Relaxed surfaces of ZrSnS3 (Pnma)

Miller indices refer to the conventional cell with roughly a = 9.2 Å, b = 3.7 Å, c = 13.8 Å. A slab's termination, or an adsorbate's site, needn't be the most stable one. Unless it was free, the lattice is the bulk crystal's, which may come from another functional.

A (001) slab (12 S, 4 Sn and 4 Zr atoms), relaxed in r2SCAN:
20
Lattice="3.7424 0 0 0 9.4664 0 0 0 28.0961" pbc="T T F"
S 2.807 6.826 7.509
Sn 0.936 5.218 8.352
S 0.936 0.172 8.998
Zr 2.807 8.03 9.73
S 2.807 3.091 10.492
S 0.936 6.466 10.62
Zr 0.936 1.488 11.218
S 2.807 9.338 11.992
Sn 2.807 4.203 12.967
S 0.936 2.503 13.566
S 0.936 7.236 14.53
Sn 2.807 8.937 15.129
S 2.807 4.605 16.104
Zr 0.936 6.221 16.878
S 0.936 1.733 17.476
S 2.807 7.824 17.604
Zr 2.807 3.296 18.366
S 0.936 4.905 19.098
Sn 0.936 0.485 19.744
S 2.807 2.093 20.587

A (001) slab with CO added as an adsorbate (1 C, 1 O, 24 S, 8 Sn and 8 Zr atoms), relaxed in r2SCAN with the first 20 atoms held:
42
Lattice="7.4848 0 0 0 9.4664 0 0 0 28.0961" pbc="T T F"
S 2.807 6.826 6.259
S 6.549 6.826 6.259
Sn 0.936 5.218 7.102
Sn 4.678 5.218 7.102
S 0.936 0.172 7.748
S 4.678 0.172 7.748
Zr 2.807 8.03 8.48
Zr 6.549 8.03 8.48
S 2.807 3.091 9.242
S 6.549 3.091 9.242
S 0.936 6.466 9.37
S 4.678 6.466 9.37
Zr 0.936 1.488 9.968
Zr 4.678 1.488 9.968
S 2.807 9.338 10.742
S 6.549 9.338 10.742
Sn 2.807 4.203 11.717
Sn 6.549 4.203 11.717
S 0.936 2.503 12.316
S 4.678 2.503 12.316
S 0.938 7.234 13.283
S 4.678 7.234 13.282
Sn 2.808 8.935 13.879
Sn 6.55 8.934 13.876
S 2.808 4.603 14.857
S 6.55 4.604 14.857
Zr 0.936 6.219 15.632
Zr 4.679 6.219 15.632
S 0.936 1.731 16.227
S 4.68 1.731 16.227
S 2.808 7.822 16.358
S 6.55 7.822 16.355
Zr 2.808 3.292 17.115
Zr 6.55 3.291 17.116
S 0.937 4.902 17.851
S 4.679 4.902 17.85
Sn 0.936 0.483 18.497
Sn 4.681 0.483 18.497
S 2.808 2.088 19.337
S 6.55 2.095 19.338
O 2.818 7.197 20.477
C 2.822 6.108 20.774

A (001) slab with H added as an adsorbate (1 H, 24 S, 8 Sn and 8 Zr atoms, net moment 0.3 μB), relaxed in r2SCAN with the first 20 atoms held:
41
Lattice="7.4848 0 0 0 9.4664 0 0 0 28.0961" pbc="T T F"
S 2.807 6.826 6.259
S 6.549 6.826 6.259
Sn 0.936 5.218 7.102
Sn 4.678 5.218 7.102
S 0.936 0.172 7.748
S 4.678 0.172 7.748
Zr 2.807 8.03 8.48
Zr 6.549 8.03 8.48
S 2.807 3.091 9.242
S 6.549 3.091 9.242
S 0.936 6.466 9.37
S 4.678 6.466 9.37
Zr 0.936 1.488 9.968
Zr 4.678 1.488 9.968
S 2.807 9.338 10.742
S 6.549 9.338 10.742
Sn 2.807 4.203 11.717
Sn 6.549 4.203 11.717
S 0.936 2.503 12.316
S 4.678 2.503 12.316
S 0.988 7.371 13.424
S 4.625 7.372 13.425
Sn 2.806 9.212 13.427
Sn 6.549 9.005 14.112
S 6.551 4.54 14.837
S 2.808 4.563 14.869
Zr 0.876 6.129 15.662
Zr 4.741 6.129 15.663
S 0.921 1.691 16.29
S 4.696 1.691 16.29
S 6.551 7.764 16.457
S 2.808 7.749 16.642
Zr 2.809 3.289 17.114
Zr 6.551 3.276 17.169
S 0.947 4.911 17.892
S 4.669 4.91 17.892
H 2.807 7.204 17.869
Sn 0.927 0.529 18.596
Sn 4.687 0.528 18.596
S 2.808 2.131 19.389
S 6.55 2.154 19.419

A (001) slab with H added as an adsorbate (1 H, 24 S, 8 Sn and 8 Zr atoms, net moment 0.2 μB), relaxed in r2SCAN with the first 20 atoms held:
41
Lattice="7.4848 0 0 0 9.4664 0 0 0 28.0961" pbc="T T F"
S 2.807 6.826 6.259
S 6.549 6.826 6.259
Sn 0.936 5.218 7.102
Sn 4.678 5.218 7.102
S 0.936 0.172 7.748
S 4.678 0.172 7.748
Zr 2.807 8.03 8.48
Zr 6.549 8.03 8.48
S 2.807 3.091 9.242
S 6.549 3.091 9.242
S 0.936 6.466 9.37
S 4.678 6.466 9.37
Zr 0.936 1.488 9.968
Zr 4.678 1.488 9.968
S 2.807 9.338 10.742
S 6.549 9.338 10.742
Sn 2.807 4.203 11.717
Sn 6.549 4.203 11.717
S 0.936 2.503 12.316
S 4.678 2.503 12.316
S 0.954 7.28 13.315
S 4.657 7.26 13.268
Sn 2.819 9.028 13.713
Sn 6.538 8.979 13.803
S 6.553 4.649 14.799
S 2.776 4.633 14.855
Zr 4.658 6.234 15.62
Zr 0.912 6.257 15.665
S 4.709 1.742 16.197
S 0.862 1.769 16.165
S 6.52 7.877 16.321
S 2.827 7.945 16.392
Zr 6.547 3.432 16.994
Zr 2.789 3.268 17.075
S 4.635 4.934 17.838
S 0.941 4.928 17.875
Sn 4.377 0.007 18.04
Sn 0.725 0.447 18.379
S 2.774 1.805 19.17
S 6.532 2.253 19.417
H 0.041 2.983 19.958

A (001) slab with H added as an adsorbate (1 H, 24 S, 8 Sn and 8 Zr atoms, net moment 0.2 μB), relaxed in r2SCAN with the first 20 atoms held:
41
Lattice="7.4848 0 0 0 9.4664 0 0 0 28.0961" pbc="T T F"
S 2.807 6.826 6.259
S 6.549 6.826 6.259
Sn 0.936 5.218 7.102
Sn 4.678 5.218 7.102
S 0.936 0.172 7.748
S 4.678 0.172 7.748
Zr 2.807 8.03 8.48
Zr 6.549 8.03 8.48
S 2.807 3.091 9.242
S 6.549 3.091 9.242
S 0.936 6.466 9.37
S 4.678 6.466 9.37
Zr 0.936 1.488 9.968
Zr 4.678 1.488 9.968
S 2.807 9.338 10.742
S 6.549 9.338 10.742
Sn 2.807 4.203 11.717
Sn 6.549 4.203 11.717
S 0.936 2.503 12.316
S 4.678 2.503 12.316
S 4.678 7.247 13.296
S 0.935 7.263 13.318
Sn 2.809 8.977 13.833
Sn 6.547 8.976 13.834
S 2.791 4.65 14.856
S 6.565 4.651 14.854
Zr 4.677 6.3 15.647
Zr 0.936 6.3 15.697
S 0.935 1.747 16.228
S 4.679 1.812 16.204
S 2.824 7.919 16.371
S 6.531 7.918 16.37
Zr 2.854 3.448 17.045
Zr 6.502 3.45 17.042
S 0.936 4.968 17.893
S 4.678 4.986 17.924
Sn 4.681 0.38 18.339
Sn 0.934 0.856 18.482
H 0.925 8.653 18.804
S 2.848 2.048 19.345
S 6.51 2.055 19.344

A (001) slab with H added as an adsorbate (1 H, 24 S, 8 Sn and 8 Zr atoms, net moment 0.3 μB), relaxed in r2SCAN with the first 20 atoms held:
41
Lattice="7.4848 0 0 0 9.4664 0 0 0 28.0961" pbc="T T F"
S 2.807 6.826 6.259
S 6.549 6.826 6.259
Sn 0.936 5.218 7.102
Sn 4.678 5.218 7.102
S 0.936 0.172 7.748
S 4.678 0.172 7.748
Zr 2.807 8.03 8.48
Zr 6.549 8.03 8.48
S 2.807 3.091 9.242
S 6.549 3.091 9.242
S 0.936 6.466 9.37
S 4.678 6.466 9.37
Zr 0.936 1.488 9.968
Zr 4.678 1.488 9.968
S 2.807 9.338 10.742
S 6.549 9.338 10.742
Sn 2.807 4.203 11.717
Sn 6.549 4.203 11.717
S 0.936 2.503 12.316
S 4.678 2.503 12.316
S 4.675 7.303 13.241
S 0.933 7.236 13.283
Sn 6.579 8.984 13.841
Sn 2.774 8.98 13.851
S 2.831 4.631 14.866
S 6.509 4.619 14.893
Zr 4.667 6.325 15.534
Zr 0.919 6.233 15.643
S 0.939 1.661 16.203
S 4.704 1.724 16.188
S 2.802 7.862 16.348
S 6.547 7.874 16.337
Zr 2.742 3.222 17.009
Zr 6.601 3.259 17.092
S 0.965 4.888 17.851
S 4.835 5.088 17.956
Sn 4.687 0.459 18.431
Sn 0.968 0.486 18.528
H 3.619 4.829 18.542
S 2.848 2.127 19.288
S 6.552 2.068 19.323

A (001) slab with H added as an adsorbate (1 H, 24 S, 8 Sn and 8 Zr atoms, net moment 1 μB), relaxed in r2SCAN with the first 20 atoms held:
41
Lattice="7.4848 0 0 0 9.4664 0 0 0 28.0961" pbc="T T F"
S 2.807 6.826 6.259
S 6.549 6.826 6.259
Sn 0.936 5.218 7.102
Sn 4.678 5.218 7.102
S 0.936 0.172 7.748
S 4.678 0.172 7.748
Zr 2.807 8.03 8.48
Zr 6.549 8.03 8.48
S 2.807 3.091 9.242
S 6.549 3.091 9.242
S 0.936 6.466 9.37
S 4.678 6.466 9.37
Zr 0.936 1.488 9.968
Zr 4.678 1.488 9.968
S 2.807 9.338 10.742
S 6.549 9.338 10.742
Sn 2.807 4.203 11.717
Sn 6.549 4.203 11.717
S 0.936 2.503 12.316
S 4.678 2.503 12.316
S 0.918 7.235 13.265
S 4.696 7.236 13.266
Sn 2.807 8.927 13.835
Sn 6.549 8.941 13.907
S 2.808 4.588 14.922
S 6.549 4.581 14.918
Zr 0.933 6.249 15.627
Zr 4.681 6.249 15.63
S 2.806 7.841 16.287
S 6.55 7.851 16.36
S 0.959 1.777 16.472
S 4.657 1.776 16.475
Zr 2.807 3.424 17.242
Zr 6.553 3.416 17.258
S 0.931 5.048 17.912
S 4.684 5.047 17.912
H 2.823 9.168 18.618
Sn 1.064 0.705 18.792
Sn 4.553 0.716 18.797
S 6.551 2.323 19.529
S 2.805 2.439 19.594

A (001) slab (24 S, 8 Sn and 8 Zr atoms), relaxed in r2SCAN with the first 20 atoms held:
40
Lattice="7.4848 0 0 0 9.4664 0 0 0 28.0961" pbc="T T F"
S 2.807 6.826 6.259
S 6.549 6.826 6.259
Sn 0.936 5.218 7.102
Sn 4.678 5.218 7.102
S 0.936 0.172 7.748
S 4.678 0.172 7.748
Zr 2.807 8.03 8.48
Zr 6.549 8.03 8.48
S 2.807 3.091 9.242
S 6.549 3.091 9.242
S 0.936 6.466 9.37
S 4.678 6.466 9.37
Zr 0.936 1.488 9.968
Zr 4.678 1.488 9.968
S 2.807 9.338 10.742
S 6.549 9.338 10.742
Sn 2.807 4.203 11.717
Sn 6.549 4.203 11.717
S 0.936 2.503 12.316
S 4.678 2.503 12.316
S 0.931 7.241 13.288
S 4.676 7.241 13.288
Sn 2.804 8.94 13.885
Sn 6.546 8.941 13.889
S 2.804 4.603 14.858
S 6.546 4.605 14.857
Zr 0.934 6.221 15.633
Zr 4.673 6.221 15.633
S 0.933 1.73 16.232
S 4.674 1.73 16.233
S 2.804 7.821 16.36
S 6.546 7.822 16.359
Zr 2.803 3.297 17.117
Zr 6.546 3.296 17.115
S 0.93 4.902 17.854
S 4.677 4.902 17.854
Sn 0.932 0.487 18.504
Sn 4.675 0.487 18.504
S 2.804 2.095 19.343
S 6.546 2.096 19.341

A (001) slab with H added as an adsorbate (1 H, 24 S, 8 Sn and 8 Zr atoms, net moment 1 μB), relaxed in HSE06+D4 with the first 20 atoms held:
41
Lattice="7.4848 0 0 0 9.4664 0 0 0 28.0961" pbc="T T F"
S 2.807 6.826 6.259
S 6.549 6.826 6.259
Sn 0.936 5.218 7.102
Sn 4.678 5.218 7.102
S 0.936 0.172 7.748
S 4.678 0.172 7.748
Zr 2.807 8.03 8.48
Zr 6.549 8.03 8.48
S 2.807 3.091 9.242
S 6.549 3.091 9.242
S 0.936 6.466 9.37
S 4.678 6.466 9.37
Zr 0.936 1.488 9.968
Zr 4.678 1.488 9.968
S 2.807 9.338 10.742
S 6.549 9.338 10.742
Sn 2.807 4.203 11.717
Sn 6.549 4.203 11.717
S 0.936 2.503 12.316
S 4.678 2.503 12.316
S 0.995 7.386 13.321
S 4.622 7.386 13.321
Sn 2.809 9.242 13.375
Sn 6.551 9.059 13.906
S 2.808 4.633 14.741
S 6.551 4.595 14.716
Zr 0.868 6.167 15.538
Zr 4.748 6.167 15.539
S 0.922 1.75 16.043
S 4.693 1.75 16.043
S 6.551 7.782 16.332
S 2.808 7.752 16.541
Zr 2.807 3.301 16.928
Zr 6.55 3.279 16.982
S 0.944 4.884 17.732
S 4.672 4.884 17.732
H 2.808 7.175 17.752
Sn 0.925 0.503 18.293
Sn 4.69 0.503 18.293
S 2.808 2.082 19.134
S 6.55 2.108 19.169

A (001) slab with H added as an adsorbate (1 H, 24 S, 8 Sn and 8 Zr atoms, net moment 1 μB), relaxed in HSE06+D4 with the first 20 atoms held:
41
Lattice="7.4848 0 0 0 9.4664 0 0 0 28.0961" pbc="T T F"
S 2.807 6.826 6.259
S 6.549 6.826 6.259
Sn 0.936 5.218 7.102
Sn 4.678 5.218 7.102
S 0.936 0.172 7.748
S 4.678 0.172 7.748
Zr 2.807 8.03 8.48
Zr 6.549 8.03 8.48
S 2.807 3.091 9.242
S 6.549 3.091 9.242
S 0.936 6.466 9.37
S 4.678 6.466 9.37
Zr 0.936 1.488 9.968
Zr 4.678 1.488 9.968
S 2.807 9.338 10.742
S 6.549 9.338 10.742
Sn 2.807 4.203 11.717
Sn 6.549 4.203 11.717
S 0.936 2.503 12.316
S 4.678 2.503 12.316
S 4.664 7.232 13.225
S 1.014 7.259 13.324
Sn 6.584 8.909 13.795
Sn 2.842 9.035 13.797
S 6.55 4.603 14.664
S 2.801 4.565 14.783
Zr 4.656 6.151 15.513
Zr 0.856 6.078 15.641
S 0.923 1.735 16.034
S 4.776 1.664 16.143
S 6.536 7.722 16.274
S 2.874 7.819 16.36
Zr 6.649 3.426 16.908
Zr 2.873 3.161 16.98
S 4.676 4.844 17.717
S 1.076 4.806 17.818
Sn 4.439 9.399 17.997
Sn 0.741 0.402 18.237
S 2.801 1.718 19.061
S 6.615 2.238 19.287
H 0.128 2.899 19.903

A (001) slab (24 S, 8 Sn and 8 Zr atoms), relaxed in HSE06+D4 with the first 20 atoms held:
40
Lattice="7.4848 0 0 0 9.4664 0 0 0 28.0961" pbc="T T F"
S 2.807 6.826 6.259
S 6.549 6.826 6.259
Sn 0.936 5.218 7.102
Sn 4.678 5.218 7.102
S 0.936 0.172 7.748
S 4.678 0.172 7.748
Zr 2.807 8.03 8.48
Zr 6.549 8.03 8.48
S 2.807 3.091 9.242
S 6.549 3.091 9.242
S 0.936 6.466 9.37
S 4.678 6.466 9.37
Zr 0.936 1.488 9.968
Zr 4.678 1.488 9.968
S 2.807 9.338 10.742
S 6.549 9.338 10.742
Sn 2.807 4.203 11.717
Sn 6.549 4.203 11.717
S 0.936 2.503 12.316
S 4.678 2.503 12.316
S 0.936 7.238 13.179
S 4.678 7.238 13.179
Sn 2.807 8.945 13.77
Sn 6.549 8.945 13.77
S 2.807 4.628 14.696
S 6.549 4.628 14.696
Zr 0.936 6.214 15.501
Zr 4.678 6.214 15.501
S 0.936 1.722 15.956
S 4.678 1.722 15.956
S 2.807 7.786 16.242
S 6.549 7.786 16.242
Zr 2.807 3.25 16.885
Zr 6.549 3.25 16.885
S 0.936 4.829 17.654
S 4.678 4.829 17.654
Sn 0.936 0.432 18.201
Sn 4.678 0.432 18.201
S 2.807 2.027 19.062
S 6.549 2.027 19.062

A (001) slab (12 S, 4 Sn and 4 Zr atoms), relaxed in r2SCAN+rVV10:
20
Lattice="3.7284 0 0 0 9.3026 0 0 0 27.9095" pbc="T T F"
S 0.932 7.299 7.48
Sn 2.796 8.91 8.34
S 2.796 4.473 8.947
Zr 0.932 6.084 9.679
S 0.932 1.568 10.439
S 2.796 7.633 10.595
Zr 2.796 3.165 11.166
S 0.932 4.778 11.947
Sn 0.932 0.44 12.932
S 2.796 2.16 13.513
S 2.796 6.811 14.396
Sn 0.932 5.092 14.978
S 0.932 0.127 15.963
Zr 2.796 7.816 16.744
S 2.796 2.982 17.314
S 0.932 6.219 17.47
Zr 0.932 1.433 18.23
S 2.796 9.124 18.963
Sn 2.796 4.258 19.569
S 0.932 2.647 20.429

A (001) slab with CO added as an adsorbate (1 C, 1 O, 24 S, 8 Sn and 8 Zr atoms), relaxed in r2SCAN+rVV10 with the first 20 atoms held:
42
Lattice="7.4569 0 0 0 9.3026 0 0 0 27.9095" pbc="T T F"
S 0.932 7.299 6.23
S 4.661 7.299 6.23
Sn 2.796 8.91 7.09
Sn 6.525 8.91 7.09
S 2.796 4.473 7.697
S 6.525 4.473 7.697
Zr 0.932 6.084 8.429
Zr 4.661 6.084 8.429
S 0.932 1.568 9.189
S 4.661 1.568 9.189
S 2.796 7.633 9.345
S 6.525 7.633 9.345
Zr 2.796 3.165 9.916
Zr 6.525 3.165 9.916
S 0.932 4.778 10.697
S 4.661 4.778 10.697
Sn 0.932 0.44 11.682
Sn 4.661 0.44 11.682
S 2.796 2.16 12.263
S 6.525 2.16 12.263
S 2.794 6.812 13.15
S 6.526 6.811 13.15
Sn 0.931 5.092 13.736
Sn 4.66 5.093 13.729
S 0.931 0.13 14.715
S 4.66 0.129 14.715
Zr 2.796 7.82 15.497
Zr 6.524 7.819 15.498
S 2.797 2.987 16.063
S 6.523 2.988 16.065
S 0.932 6.224 16.23
S 4.66 6.223 16.222
Zr 0.931 1.442 16.978
Zr 4.659 1.441 16.978
S 2.795 9.131 17.715
S 6.524 9.131 17.715
Sn 2.799 4.261 18.323
Sn 6.52 4.262 18.325
S 4.659 2.641 19.182
S 0.931 2.656 19.18
O 0.93 6.892 20.177
C 0.916 7.982 20.474

A (101) slab (24 S, 8 Sn and 8 Zr atoms), relaxed in r2SCAN+rVV10:
40
Lattice="3.7284 0 0 0 16.6673 0 0 0 32.3972" pbc="T T F"
Sn 0.932 16.061 7.687
S 2.796 0.955 8.537
S 0.932 6.643 9.733
S 0.932 14.76 9.918
Sn 0.932 4.013 10.247
Zr 2.796 16.311 10.782
Zr 2.796 6.97 11.437
S 2.796 9.504 11.351
S 0.932 1.241 11.582
S 2.796 4.424 11.974
S 0.932 12.258 12.825
Zr 0.932 9.762 13.123
S 2.796 15.357 13.118
S 0.932 7.158 13.245
Zr 0.932 0.289 13.998
Sn 2.796 12.577 14.611
S 2.796 1.788 14.836
S 2.796 9.919 14.889
Sn 0.932 4.845 15.175
S 0.932 15.574 16.118
S 2.796 6.285 16.279
Sn 2.796 0.347 17.222
S 0.932 11.94 17.508
S 0.932 3.404 17.562
Sn 0.932 9.282 17.786
Zr 2.796 4.903 18.4
S 2.796 14.701 19.152
S 0.932 6.502 19.28
Zr 2.796 12.097 19.274
S 2.796 9.601 19.573
S 0.932 0.768 20.423
S 2.796 3.951 20.816
S 0.932 12.355 21.047
Zr 0.932 14.89 20.96
Zr 0.932 5.548 21.616
Sn 2.796 1.18 22.15
S 2.796 7.099 22.48
S 2.796 15.217 22.664
S 0.932 4.237 23.86
Sn 2.796 5.798 24.71

A (103) slab (36 S, 12 Sn and 12 Zr atoms), relaxed in r2SCAN+rVV10 with the first 34 atoms held:
60
Lattice="3.7284 0 0 0 31.1465 0 0 0 31.2731" pbc="T T F"
S 2.796 7.4 11.828
Zr 0.932 1.055 12.776
S 2.796 2.794 12.779
S 2.796 30.39 12.796
S 0.932 15.005 12.889
S 2.796 18.278 12.958
S 2.796 11.976 13.069
S 0.932 27.506 14.074
S 0.932 21.203 14.185
S 0.932 9.092 14.347
S 2.796 24.477 14.253
S 0.932 5.542 14.364
Zr 2.796 7.281 14.366
S 0.932 0.935 15.315
Sn 2.796 28.758 15.393
Sn 2.796 2.744 15.512
Zr 2.796 22.259 15.567
Zr 0.932 25.558 15.706
Sn 0.932 13.927 15.761
Sn 0.932 19.059 15.88
S 2.796 15.735 15.958
S 2.796 7.579 16.927
Zr 0.932 9.39 16.907
S 2.796 11.129 16.91
S 0.932 23.34 17.02
S 2.796 26.614 17.088
S 2.796 20.311 17.199
S 0.932 4.694 18.205
S 0.932 29.539 18.315
S 2.796 1.665 18.384
S 0.932 13.877 18.494
Zr 2.796 15.616 18.497
S 0.932 17.427 18.477
S 0.932 9.271 19.445
S 2.796 30.079 7.667
Sn 0.932 28.302 7.781
S 0.932 19.282 10.017
S 0.932 12.874 10.051
S 2.796 16.147 10.093
S 0.932 0.811 10.212
Zr 2.796 30.179 10.234
S 0.932 28.399 10.347
Zr 2.796 13.972 11.411
Zr 0.932 17.251 11.489
Sn 2.796 20.397 11.476
Sn 0.932 10.814 11.726
Sn 0.932 5.563 11.754
Sn 2.796 5.856 19.547
Sn 2.796 11.108 19.519
Sn 0.932 27.42 19.797
Zr 2.796 30.567 19.784
Zr 0.932 2.698 19.862
S 2.796 19.418 20.926
Zr 0.932 17.638 21.039
S 2.796 15.859 21.061
S 0.932 0.524 21.18
S 2.796 3.796 21.222
S 2.796 28.535 21.256
Sn 2.796 19.515 23.492
S 0.932 17.738 23.606

A (100) slab (24 S, 8 Sn and 8 Zr atoms), relaxed in r2SCAN+rVV10:
40
Lattice="3.7284 0 0 0 13.8297 0 0 0 37.4282" pbc="T T F"
Sn 0.932 2.353 7.621
S 0.932 13.803 8.619
S 2.796 3.079 9.237
Zr 2.796 0.67 10.263
S 2.796 12.32 11.524
S 0.932 1.485 11.839
Sn 0.932 4.533 12.24
Zr 0.932 13.054 13.181
S 0.932 7.009 13.32
S 2.796 3.903 13.907
S 0.932 10.805 14.28
S 2.796 0.072 14.714
Zr 2.796 6.285 14.885
Sn 2.796 11.504 15.958
S 2.796 8.409 16.309
S 0.932 5.431 16.5
Sn 0.932 2.377 16.79
Zr 0.932 7.573 17.917
S 0.932 13.727 17.947
S 2.796 2.992 18.494
S 0.932 9.907 18.934
Zr 2.796 0.658 19.511
S 2.796 6.812 19.481
Sn 2.796 9.292 20.638
S 2.796 12.346 20.928
S 0.932 1.494 21.119
Sn 0.932 4.589 21.471
Zr 0.932 13.2 22.543
S 0.932 6.987 22.714
S 2.796 3.891 23.148
S 0.932 10.818 23.522
S 2.796 0.095 24.108
Zr 2.796 6.139 24.247
Sn 2.796 11.448 25.188
S 2.796 8.399 25.589
S 0.932 5.405 25.904
Zr 0.932 7.584 27.165
S 0.932 9.993 28.191
S 2.796 6.889 28.809
Sn 2.796 9.268 29.807
